Relaxed surfaces of GeNi3In2 (P6/mmm)

Miller indices refer to the conventional cell with roughly a = 5.0 Å, c = 4.4 Å. A slab's termination, or an adsorbate's site, needn't be the most stable one. Unless it was free, the lattice is the bulk crystal's, which may come from another functional.

A (0001) slab (2 Ge, 4 In and 6 Ni atoms, net moment 0.3 μB), relaxed in r2SCAN with the first 6 atoms held:
12
Lattice="4.9885 0 0 -2.4943 4.3202 0 0 0 21.0449" pbc="T T F"
Ge 0 0 5.726
Ni 2.494 0 5.99
Ni -1.247 2.16 5.99
Ni 1.247 2.16 5.99
In 2.494 1.44 8.155
In 0 2.88 8.155
Ni 2.494 0 10.374
Ni -1.247 2.16 10.374
Ni 1.247 2.16 10.374
Ge 0 0 10.47
In 2.494 1.44 12.717
In 0 2.88 12.717

A (0001) slab (2 Ge, 4 In and 6 Ni atoms, net moment 0.3 μB), relaxed in r2SCAN with the first 6 atoms held:
12
Lattice="4.9885 0 0 -2.4943 4.3202 0 0 0 21.0449" pbc="T T F"
In 2.494 1.44 5.826
In 0 2.88 5.826
Ge 0 0 8.155
Ni 2.494 0 8.155
Ni -1.247 2.16 8.155
Ni 1.247 2.16 8.155
In 2.494 1.44 10.386
In 0 2.88 10.386
Ni 2.494 0 12.551
Ni -1.247 2.16 12.551
Ni 1.247 2.16 12.551
Ge 0 0 12.813

A (0001) slab with H added as an adsorbate (2 Ge, 1 H, 4 In and 6 Ni atoms, net moment 0.1 μB), relaxed in r2SCAN with the first 6 atoms held:
13
Lattice="4.9885 0 0 -2.4943 4.3202 0 0 0 21.0449" pbc="T T F"
In 2.494 1.44 5.826
In 0 2.88 5.826
Ge 0 0 8.155
Ni 2.494 0 8.155
Ni -1.247 2.16 8.155
Ni 1.247 2.16 8.155
In 2.494 1.44 10.37
In 0 2.88 10.385
Ni -1.237 2.166 12.58
Ni 1.237 2.166 12.58
Ni 0 4.308 12.58
Ge 0 0 12.799
H 2.494 1.44 13.382

A (0001) slab with S added as an adsorbate (2 Ge, 4 In, 6 Ni and 1 S atoms, net moment 0.4 μB), relaxed in r2SCAN with the first 6 atoms held:
13
Lattice="4.9885 0 0 -2.4943 4.3202 0 0 0 21.0449" pbc="T T F"
In 2.494 1.44 5.826
In 0 2.88 5.826
Ge 0 0 8.155
Ni 2.494 0 8.155
Ni -1.247 2.16 8.155
Ni 1.247 2.16 8.155
In 2.494 1.44 10.381
In 0 2.88 10.39
Ni 2.494 0.019 12.628
Ni 1.263 2.151 12.628
Ni 3.725 2.151 12.628
Ge 0 0 12.658
S 0 2.88 14.232
